Relaxed crystal structures

Si4P3H7 (R3), relaxed in r2SCAN:
{"group": "R3", "cell": {"a": 11.262, "c": 6.342}, "sites": [["Si", "3a", 0, 0, 0], ["H", "3a", 0, 0, 0.2354], ["P", "9b", 0.2127, 0.1568, 0.8876], ["Si", "9b", 0.3096, 0.1876, 0.2108], ["H", "9b", 0.2179, 0.1924, 0.3745], ["H", "9b", 0.3248, 0.0663, 0.2528]]}

Si2P3H5 (R3), relaxed in r2SCAN:
{"group": "R3", "cell": {"a": 14.526, "c": 6.432}, "sites": [["Si", "3a", 0, 0, 0], ["H", "3a", 0, 0, 0.2308], ["P", "9b", 0.1663, 0.0452, 0.8889], ["H", "9b", 0.2082, 0.0593, 0.0935], ["Si", "9b", 0.242, 0.221, 0.8252], ["H", "9b", 0.2104, 0.2767, -0.0211], ["P", "9b", 0.1999, 0.2461, 0.4993], ["H", "9b", 0.1099, 0.2529, 0.5631]]}

Si5P4H10 (P1), relaxed in r2SCAN:
{"group": "P1", "cell": {"a": 6.457, "b": 6.761, "c": 8.469, "alpha": 72.57, "beta": 92.16, "gamma": 104.34}, "sites": [["Si", "1a", 0, 0, 0], ["Si", "1a", 0.5077, 0.1285, 0.0004], ["Si", "1a", 0.9523, 0.4436, 0.0781], ["Si", "1a", 0.7475, 0.6203, 0.3471], ["Si", "1a", 0.3158, 0.3067, 0.6283], ["P", "1a", 0.2674, -0.0039, 0.8357], ["P", "1a", 0.8421, 0.273, 0.8853], ["P", "1a", 0.755, 0.6807, 0.0694], ["P", "1a", 0.5697, 0.2754, 0.4659], ["H", "1a", 0.098, 0.0339, 0.1557], ["H", "1a", 0.4473, 0.3103, 0.0346], ["H", "1a", 0.9148, 0.2869, 0.2468], ["H", "1a", 0.9663, 0.6479, 0.4126], ["H", "1a", 0.4975, 0.9581, 0.1601], ["H", "1a", 0.1857, 0.5416, 1.0509], ["H", "1a", 0.6503, 0.7793, 0.3847], ["H", "1a", 0.114, 0.3109, 0.5396], ["H", "1a", 0.386, 0.4989, 0.6864], ["H", "1a", 0.4299, 0.2671, 0.333]]}

Si6P3H11 (P1), relaxed in r2SCAN:
{"group": "P1", "cell": {"a": 6.464, "b": 6.728, "c": 8.835, "alpha": 72.44, "beta": 92.8, "gamma": 103.75}, "sites": [["Si", "1a", 0, 0, 0], ["Si", "1a", 0.5051, 0.131, -0.0012], ["Si", "1a", 0.9429, 0.4377, 0.082], ["Si", "1a", 0.7702, 0.6329, 0.3358], ["Si", "1a", 0.2939, 0.3009, 0.6428], ["Si", "1a", 0.5513, 0.2952, 0.4664], ["P", "1a", 0.2644, 0.9924, 0.8427], ["P", "1a", 0.8381, 0.2749, 0.892], ["P", "1a", 0.754, 0.6846, 0.0705], ["H", "1a", 0.1028, 0.0354, 0.148], ["H", "1a", 0.4429, 0.3155, 0.0275], ["H", "1a", 0.8935, 0.2784, 0.2425], ["H", "1a", 0.9928, 0.6453, 0.3914], ["H", "1a", 0.4972, 0.9625, 0.1533], ["H", "1a", 0.1771, 0.5249, 0.0674], ["H", "1a", 0.6972, 0.8088, 0.37], ["H", "1a", 0.0876, 0.2932, 0.561], ["H", "1a", 0.3482, 0.4951, 0.6978], ["H", "1a", 0.6863, 0.1478, 0.5519], ["H", "1a", 0.433, 0.2023, 0.3452]]}
